Relaxed structures: Im-3m Ta(110) on P63/mmc Er(0001)

9 cells of Ta(110) on 6 of Er(0001), with [3-3-1] along [11-20]; the film is strained by +0.8% and −4.9% in the plane and +2.7% along its normal. The learned potential PET-MAD placed the film on the substrate, for up to three pairs of terminations. DFT then relaxed up to 6 Å on each side of the interface, with the rest of the substrate held and the rest of the film rigid, and the same atoms of each slab alone.

The interface (Er30Ta45), relaxed in r2SCAN+rVV10:
75
Lattice="-7.1369 0 0 1.7842 -9.2712 0 0 0 38.4" pbc="T T F"
Er -3.568 -8.254 7.376
Er 0 -8.254 7.376
Er -5.352 -5.164 7.376
Er -1.784 -5.164 7.376
Er -3.568 -2.074 7.376
Er 0.001 -2.074 7.376
Er -5.352 -7.214 10.149
Er -1.784 -7.214 10.149
Er -3.568 -4.123 10.149
Er 0.001 -4.123 10.149
Er -5.352 -1.033 10.149
Er -1.784 -1.033 10.149
Er -3.569 -8.241 13.037
Er 0 -8.241 13.037
Er -5.353 -5.151 13.037
Er -1.784 -5.151 13.037
Er -3.569 -2.06 13.037
Er 0 -2.06 13.037
Er -5.333 -7.221 15.796
Er -1.76 -7.229 15.797
Er -3.555 -4.149 15.804
Er 0.015 -4.127 15.793
Er -5.317 -1.037 15.772
Er -1.751 -1.038 15.775
Er -3.577 -8.316 18.648
Er -5.391 -5.137 18.648
Er -1.783 -5.14 18.567
Er -3.569 -2.114 18.603
Er 0.054 -1.994 18.622
Er 0.034 -8.235 18.663
Ta -4.199 -4.215 21.34
Ta -4.9 -1.227 21.27
Ta -0.3 -0.128 21.293
Ta -1.187 -8.444 21.411
Ta -3.72 -7.304 21.444
Ta 0.863 -6.389 21.368
Ta 0.326 -3.333 21.355
Ta -2.206 -2.171 21.364
Ta -1.665 -5.345 21.474
Ta -3.374 -8.933 23.733
Ta 1.177 -7.905 23.733
Ta -3.967 -5.813 23.741
Ta 0.59 -4.799 23.734
Ta -1.987 -3.756 23.743
Ta -4.552 -2.728 23.711
Ta -0.008 -1.712 23.715
Ta -2.582 -0.686 23.732
Ta -1.393 -6.871 23.754
Ta -1.093 -8.406 26.113
Ta -3.67 -7.375 26.113
Ta 0.889 -6.345 26.113
Ta -1.688 -5.315 26.113
Ta -4.265 -4.285 26.113
Ta 0.295 -3.255 26.113
Ta -2.283 -2.225 26.113
Ta -4.86 -1.195 26.113
Ta -0.3 -0.165 26.113
Ta -3.372 -8.922 28.522
Ta 1.188 -7.892 28.522
Ta -1.389 -6.862 28.522
Ta -3.966 -5.831 28.522
Ta 0.593 -4.801 28.522
Ta -1.984 -3.771 28.522
Ta -4.561 -2.741 28.522
Ta -0.002 -1.711 28.522
Ta -2.579 -0.681 28.522
Ta -1.086 -8.408 30.801
Ta -3.664 -7.378 30.801
Ta 0.896 -6.348 30.801
Ta -1.681 -5.317 30.801
Ta -4.258 -4.287 30.801
Ta 0.301 -3.257 30.801
Ta -2.276 -2.227 30.801
Ta -4.853 -1.197 30.801
Ta -0.293 -0.167 30.801

The strained slab of Im-3m Ta(110) alone (Ta45), relaxed in r2SCAN+rVV10:
45
Lattice="-7.1369 0 0 1.7842 -9.2712 0 0 0 22.4" pbc="T T F"
Ta -1.084 -8.418 6.513
Ta -3.661 -7.387 6.513
Ta 0.898 -6.357 6.513
Ta -1.679 -5.326 6.513
Ta -4.257 -4.297 6.513
Ta 0.303 -3.267 6.513
Ta -2.275 -2.236 6.513
Ta -4.852 -1.206 6.513
Ta -0.292 -0.176 6.513
Ta -3.363 -8.932 8.814
Ta 1.197 -7.902 8.814
Ta -1.381 -6.872 8.814
Ta -3.958 -5.841 8.814
Ta 0.602 -4.811 8.814
Ta -1.975 -3.781 8.814
Ta -4.553 -2.751 8.814
Ta 0.007 -1.721 8.814
Ta -2.57 -0.691 8.814
Ta -1.084 -8.417 11.201
Ta -3.661 -7.387 11.201
Ta 0.899 -6.357 11.201
Ta -1.678 -5.327 11.201
Ta -4.256 -4.297 11.201
Ta 0.304 -3.267 11.201
Ta -2.273 -2.236 11.201
Ta -4.85 -1.206 11.201
Ta -0.291 -0.176 11.201
Ta -3.362 -8.934 13.611
Ta 1.198 -7.903 13.611
Ta -1.38 -6.873 13.611
Ta -3.957 -5.843 13.611
Ta 0.603 -4.813 13.611
Ta -1.974 -3.783 13.611
Ta -4.552 -2.753 13.611
Ta 0.008 -1.723 13.611
Ta -2.569 -0.693 13.611
Ta -1.077 -8.42 15.889
Ta -3.654 -7.389 15.889
Ta 0.906 -6.359 15.889
Ta -1.671 -5.329 15.889
Ta -4.249 -4.299 15.889
Ta 0.311 -3.269 15.889
Ta -2.266 -2.239 15.889
Ta -4.843 -1.209 15.889
Ta -0.284 -0.178 15.889
